Relaxed surfaces of ZrSnO4 (P2/c)

Miller indices refer to the conventional cell with roughly a = 4.8 Å, b = 5.8 Å, c = 5.3 Å, beta = 90.5°. A slab's termination, or an adsorbate's site, needn't be the most stable one. Unless it was free, the lattice is the bulk crystal's, which may come from another functional.

A (111) slab (32 O, 8 Sn and 8 Zr atoms), relaxed in r2SCAN+rVV10:
48
Lattice="7.2647 0 0 3.3844 6.6997 0 0 0 26.4559" pbc="T T F"
O 3.54 6.094 7.546
O 8.01 5.856 7.848
O 5.78 3.88 7.912
O 2.443 3.465 8.407
Zr 6.01 0.407 8.507
Sn 7.661 4.033 8.497
O 7.641 1.929 8.651
Zr 4.187 4.689 8.741
Sn 2.314 1.519 9.101
O 4.342 1.609 9.347
O 5.514 6.283 9.582
O 9.939 5.979 10.029
O 7.452 4.281 10.491
O 4.631 4.077 10.799
O 2.303 2.094 11.047
Sn 4.356 2.186 11.423
O 6.364 1.699 11.53
Zr 5.996 5.558 11.483
O 4.254 0.117 11.826
Zr 7.933 2.96 12.001
Sn 9.654 6.34 11.984
O 4.416 6.461 12.452
O 9.39 4.445 12.609
O 6.544 4.23 13.019
O 4.105 2.47 13.437
O 1.259 2.254 13.847
O 6.233 0.239 14.003
Sn 0.995 0.359 14.472
Zr 2.716 3.74 14.455
O 6.395 6.583 14.63
O 4.285 5.001 14.926
Zr 4.653 1.142 14.973
Sn 6.293 4.514 15.032
O 8.346 4.606 15.409
O 6.018 2.623 15.656
O 3.197 2.419 15.965
O 0.71 0.721 16.427
O 5.135 0.416 16.874
O 6.307 5.091 17.109
Sn 8.335 5.181 17.355
Zr 6.462 2.011 17.715
O 3.008 4.77 17.805
Zr 4.639 6.293 17.949
Sn 2.988 2.667 17.959
O 8.206 3.234 18.049
O 4.869 2.82 18.544
O 2.639 0.844 18.608
O 7.109 0.606 18.91

A (11-1) slab (32 O, 8 Sn and 8 Zr atoms), relaxed in r2SCAN+rVV10:
48
Lattice="7.0339 0 0 -3.2608 6.7607 0 0 0 26.6217" pbc="T T F"
O 2.058 4.867 7.754
O 4.437 2.811 7.929
O -0.956 5.421 7.885
O 0.576 2.294 8.454
Zr 2.624 3.153 8.631
Sn 0.846 6.181 8.615
O 2.755 0.932 8.846
Sn -1.025 3.573 8.865
Zr 0.861 0.09 8.973
O 5.772 0.312 9.405
O 4.392 4.908 9.713
O 0.385 4.746 10.012
O 2.653 3.074 10.677
O 5.572 2.797 10.795
O 0.871 0.67 10.952
Zr 5.837 0.889 11.493
O 3.852 0.309 11.594
Sn 4.197 4.205 11.604
Sn 2.348 1.584 12.037
Zr 0.728 4.871 12.01
O 2.687 5.525 11.959
O -1.292 5.077 12.546
O 0.856 2.946 12.729
O 3.74 2.799 13.049
O 6.043 1.013 13.573
O 1.893 0.866 13.893
O 0.78 5.496 14.075
Sn 0.401 2.228 14.585
Zr -1.24 5.702 14.612
O 3.835 5.048 14.663
O -1.103 3.503 15.027
Sn 2.325 6.368 15.018
Zr 3.945 2.923 15.129
O 1.877 3.143 15.67
O 4.211 1.015 15.826
O 0.096 0.739 15.945
O -0.897 5.827 16.609
O 2.13 5.665 16.909
O 4.01 3.501 17.216
Zr 1.887 3.723 17.649
Sn 3.774 0.239 17.756
O -0.006 2.881 17.776
Zr 0.125 0.659 17.991
Sn -1.358 4.392 18.007
O 2.172 1.519 18.167
O 5.346 1.001 18.693
O 0.443 5.152 18.737
O -2.57 5.706 18.868

A (110) slab (24 O, 6 Sn and 6 Zr atoms), relaxed in r2SCAN+rVV10:
36
Lattice="5.2311 0 0 0.1577 7.5044 0 0 0 24.8836" pbc="T T F"
O 0.125 0.397 7.545
O 2.342 3.881 7.589
O 2.897 1.095 8.231
Zr 3.871 2.892 8.227
O 4.855 4.891 8.166
Sn 4.088 6.761 8.285
O 2.303 6.289 9.077
Sn 1.216 0.689 9.288
O 0.447 2.557 9.252
Zr 1.362 4.443 9.265
O 3.092 3.42 10.026
O 4.973 7.163 10.068
O 2.12 0.793 11.143
O 0.41 4.573 11.186
Sn 3.947 3.624 11.866
Zr 3.983 7.315 11.873
O 4.736 1.769 11.977
O 3.014 5.51 11.982
O 2.217 3.172 12.901
O 0.495 6.914 12.907
Zr 1.248 1.367 13.011
Sn 1.284 5.059 13.018
O 2.954 0.385 13.741
O 4.821 4.109 13.697
O 0.258 1.52 14.816
O 2.139 5.262 14.858
Sn 3.858 0.489 15.596
Zr 3.869 4.239 15.618
O 4.784 6.126 15.632
O 2.928 2.394 15.807
Sn 1.143 1.922 16.599
O 2.176 0.084 16.653
O 0.376 3.791 16.718
Zr 1.36 5.79 16.657
O 4.948 0.782 17.338
O 2.889 4.801 17.295

A (11-1) slab (48 O, 12 Sn and 12 Zr atoms), relaxed in r2SCAN+rVV10 with the first 24 atoms held:
72
Lattice="7.0339 0 0 -3.2608 6.7607 0 0 0 32.7398" pbc="T T F"
O 6.042 1.012 13.618
O 1.854 0.833 13.9
O 0.802 5.509 14.078
Sn 0.431 2.24 14.596
Zr -1.199 5.674 14.63
O 3.833 5.104 14.715
O -1.084 3.527 14.965
Zr 3.948 2.957 15.051
Sn 2.318 6.391 15.085
O 1.946 3.122 15.603
O 4.155 1.038 15.78
O -0.033 0.859 16.063
O -0.992 5.831 16.677
O 1.854 5.651 16.959
O 4.063 3.567 17.137
Sn 3.692 0.298 17.655
Zr 2.061 3.732 17.689
O 0.06 3.162 17.774
O 2.177 1.585 18.024
Zr 0.175 1.015 18.11
Sn -1.456 4.449 18.144
O 5.207 1.18 18.662
O 4.155 5.857 18.839
O -0.033 5.677 19.122
O 2.054 4.871 7.761
O 4.439 2.807 7.923
O -0.952 5.425 7.886
O 0.576 2.295 8.452
Zr 2.629 3.155 8.629
Sn 0.846 6.187 8.626
O 2.749 0.934 8.854
Sn -1.023 3.574 8.858
Zr 0.851 0.098 8.972
O 5.767 0.318 9.422
O 4.38 4.905 9.691
O 0.376 4.752 10.021
O 2.648 3.072 10.673
O 5.57 2.798 10.791
O 0.864 0.661 10.954
Zr 5.839 0.899 11.528
O 3.853 0.315 11.612
Sn 4.201 4.217 11.578
Sn 2.335 1.575 12.037
Zr 0.733 4.871 12.013
O 2.691 5.53 11.955
O -1.293 5.079 12.549
O 0.853 2.936 12.715
O 3.739 2.807 13.015
O 2.27 3.882 19.725
O 5.157 3.753 20.025
O 0.269 1.61 20.19
Zr 5.277 1.818 20.727
Sn 3.675 5.114 20.703
O 3.319 1.16 20.785
O 2.156 6.374 21.128
Sn 1.808 2.472 21.162
Zr 0.171 5.79 21.212
O -1.888 6.028 21.786
O 0.439 3.891 21.949
O 3.362 3.617 22.067
O 5.634 1.937 22.719
O 1.629 1.784 23.049
O 0.242 6.371 23.318
Zr -1.876 6.591 23.768
Sn -0.001 3.116 23.882
O 3.261 5.755 23.886
Sn 5.164 0.502 24.114
Zr 3.381 3.534 24.11
O -1.6 4.394 24.288
O 1.57 3.882 24.817
O -0.073 1.264 24.854
O 3.955 1.818 24.979

A (111) slab (48 O, 12 Sn and 12 Zr atoms), relaxed in r2SCAN+rVV10 with the first 24 atoms held:
72
Lattice="7.2647 0 0 3.3844 6.6997 0 0 0 32.4335" pbc="T T F"
O 4.085 2.493 13.478
O 1.24 2.267 13.845
O 6.228 0.213 14.009
Sn 0.97 0.367 14.483
Zr 2.662 3.772 14.517
O 6.361 6.574 14.559
Zr 4.602 1.091 14.928
O 4.288 4.988 14.885
Sn 6.295 4.495 14.961
O 8.301 4.65 15.435
O 6.025 2.595 15.599
O 3.18 2.369 15.967
O 0.7 0.656 16.466
O 5.12 0.43 16.834
O 6.228 5.076 16.998
Zr 6.543 1.935 17.505
O 2.977 4.737 17.548
Sn 8.235 5.23 17.472
O 8.168 3.151 17.874
Zr 4.602 5.954 17.917
Sn 2.91 2.658 17.95
O 4.917 2.813 18.424
O 2.64 0.758 18.588
O 7.06 0.532 18.956
O 3.552 6.106 7.55
O 8.024 5.871 7.849
O 5.795 3.887 7.911
O 2.459 3.475 8.402
Zr 6.023 0.421 8.514
Sn 7.677 4.046 8.496
O 7.661 1.941 8.665
Zr 4.201 4.697 8.74
Sn 2.339 1.531 9.099
O 4.361 1.62 9.364
O 5.527 6.294 9.578
O 9.945 5.981 10.029
O 7.466 4.299 10.488
O 4.636 4.092 10.803
O 2.323 2.098 11.049
O 6.366 1.702 11.543
Sn 4.365 2.209 11.458
Zr 5.997 5.583 11.48
O 4.261 0.131 11.851
Zr 7.949 2.959 11.983
Sn 9.658 6.334 11.983
O 4.412 6.482 12.445
O 9.386 4.444 12.632
O 6.539 4.218 12.978
O 7.99 5.507 19.456
O 5.144 5.281 19.802
O 2.852 3.244 19.988
Zr 3.196 0.066 20.45
Sn 4.871 3.392 20.45
O 6.884 2.895 20.583
O 4.779 1.323 20.89
Sn 6.78 0.816 20.975
Zr 8.532 4.142 20.953
O 1.558 0.928 21.385
O 9.894 5.633 21.63
O 7.064 5.426 21.945
O 4.584 3.744 22.405
O 1.737 3.431 22.856
O 6.784 1.406 23.07
Sn 1.541 1.495 23.334
Zr 3.064 5.028 23.694
O 3.484 1.085 23.769
Zr 5.122 2.605 23.92
Sn 6.853 5.68 23.937
O 4.805 6.25 24.032
O 8.734 5.838 24.523
O 6.506 3.854 24.585
O 3.712 3.619 24.883
